Relaxed structures from a DFT study of Ag on Ga's site in GaN (P63mc)

They can include metastable forms and reference structures, such as a clean host or a free molecule. Learned potentials proposed many of the starting structures, and made any amorphous part.

A periodic cell (AgGa77N78, charge -1, net moment 1 μB), relaxed in HSE06:
156
Lattice="11.1438 -2.7574 5.1846 -1.592 -8.2721 10.3692 6.3679 -5.5148 -10.3692" pbc="T T T"
N 7.96 -6.427 -8.416
Ga 6.366 -7.337 -7.784
N 9.534 -7.356 -5.825
N 12.682 -7.352 -5.825
N 6.362 -7.35 -5.824
N 4.757 -4.605 -5.792
Ga 6.372 -9.187 -5.19
Ga 4.772 -6.437 -5.175
Ga 7.953 -6.437 -5.178
Ga 11.119 -6.434 -5.186
N 6.374 -9.194 -3.238
N 9.554 -9.191 -3.23
N 12.736 -9.19 -3.233
N 15.916 -9.182 -3.234
N 4.776 -6.444 -3.22
N 7.957 -6.44 -3.223
N 11.135 -6.435 -3.23
N 3.183 -3.68 -3.222
N 6.365 -3.678 -3.237
Ga 4.779 -10.122 -2.61
Ga 7.961 -10.116 -2.592
Ga 11.147 -10.11 -2.593
Ga 14.332 -10.104 -2.597
Ga 6.369 -7.362 -2.584
Ga 9.549 -7.355 -2.588
Ga 12.733 -7.351 -2.595
Ga 15.913 -7.342 -2.576
Ga 4.779 -4.599 -2.594
Ga 7.955 -4.595 -2.601
N 6.587 -12.982 -0.736
N 4.776 -9.926 -0.683
N 11.147 -4.602 -0.65
N 7.972 -10.113 -0.636
N 11.153 -10.107 -0.637
N 14.328 -10.111 -0.64
N 9.555 -7.354 -0.634
N 12.734 -7.352 -0.638
N 3.171 -7.338 -0.632
N 6.383 -7.344 -0.631
N 4.786 -4.61 -0.638
N 7.962 -4.595 -0.647
N 3.206 -1.878 -0.633
Ag 4.776 -11.957 0.029
Ga 7.984 -11.967 -0.006
Ga 11.169 -11.947 0.005
Ga 14.336 -11.949 -0.004
Ga 6.396 -9.183 0.021
Ga 9.558 -9.195 0.002
Ga 12.741 -9.189 0
Ga 4.78 -6.443 0.001
Ga 7.968 -6.426 0.002
Ga 11.145 -6.435 0.001
Ga 14.323 -6.433 0.011
Ga 3.194 -3.693 0
Ga 6.371 -3.678 -0.002
Ga 9.555 -3.682 -0.014
Ga 1.612 -0.923 -0.012
N 9.548 -14.705 1.95
N 14.327 -11.95 1.947
N 9.553 -3.698 1.924
N 7.969 -11.948 1.958
N 11.151 -11.945 1.96
N 3.18 -9.18 1.966
N 6.373 -9.183 1.969
N 9.553 -9.193 1.958
N 12.738 -9.192 1.956
N 1.588 -6.428 1.956
N 4.778 -6.433 1.957
N 7.962 -6.434 1.955
N 11.144 -6.44 1.954
N 3.186 -3.679 1.955
N 6.37 -3.676 1.953
N 4.776 -11.913 2.207
Ga 6.374 -12.858 2.61
Ga 9.555 -12.868 2.59
Ga 12.74 -12.874 2.592
Ga 4.775 -10.083 2.638
Ga 7.959 -10.115 2.597
Ga 11.145 -10.111 2.594
Ga 14.327 -10.117 2.599
Ga 9.552 -7.353 2.593
Ga 12.736 -7.354 2.596
Ga 3.182 -7.346 2.594
Ga 6.372 -7.348 2.598
Ga 1.591 -4.587 2.588
Ga 4.779 -4.594 2.594
Ga 7.965 -4.593 2.596
Ga 11.144 -4.593 2.587
Ga 3.179 -1.834 2.587
Ga 6.366 -1.834 2.594
N 14.113 -15.733 4.443
N 9.549 -12.866 4.548
N 12.729 -12.868 4.547
N 1.597 -10.113 4.545
N 11.141 -10.11 4.549
N 9.553 -7.356 4.548
N 12.732 -7.352 4.549
N 3.184 -7.348 4.545
N 1.592 -4.59 4.538
N 4.771 -4.599 4.547
N 7.939 -4.629 4.546
N 11.143 -4.595 4.541
N 6.383 -12.876 4.578
N 4.772 -10.079 4.597
N 7.958 -10.109 4.554
N 6.365 -7.357 4.552
Ga 12.712 -14.722 5.174
Ga 11.141 -11.952 5.182
Ga 4.772 -11.945 5.161
Ga 7.962 -11.947 5.193
Ga 14.303 -11.937 5.202
Ga 3.175 -9.18 5.202
Ga 6.369 -9.187 5.202
Ga 9.551 -9.191 5.185
Ga 12.727 -9.184 5.187
Ga 1.595 -6.427 5.176
Ga 4.775 -6.434 5.186
Ga 7.956 -6.444 5.187
Ga 11.142 -6.424 5.181
Ga 3.183 -3.676 5.183
Ga 6.367 -3.674 5.176
Ga 9.534 -3.675 5.169
N 12.725 -14.705 7.138
N 7.962 -11.946 7.145
N 11.145 -11.948 7.137
N 9.553 -9.189 7.139
N 1.609 -6.424 7.113
N 4.781 -6.433 7.138
N 7.964 -6.434 7.141
N 11.143 -6.426 7.137
N 3.176 -9.186 7.152
N 6.372 -9.188 7.153
Ga 9.553 -12.87 7.772
Ga 12.739 -12.873 7.776
Ga 1.586 -10.111 7.788
Ga 4.771 -10.113 7.771
Ga 7.963 -10.108 7.781
Ga 11.144 -10.111 7.775
Ga 0.026 -7.372 7.765
Ga 3.184 -7.347 7.788
Ga 6.371 -7.348 7.779
Ga 9.556 -7.349 7.776
N 4.779 -10.117 9.724
N 7.965 -10.111 9.729
N 11.147 -10.112 9.726
N 3.241 -7.351 9.736
N 9.56 -7.354 9.729
N 6.386 -7.35 9.726
Ga 11.145 -11.956 10.358
Ga 3.186 -9.191 10.361
Ga 6.365 -9.19 10.356
Ga 9.556 -9.194 10.372
N 11.143 -11.971 12.296
N 6.351 -9.182 12.294
N 9.554 -9.203 12.321
Ga 7.936 -10.127 12.943
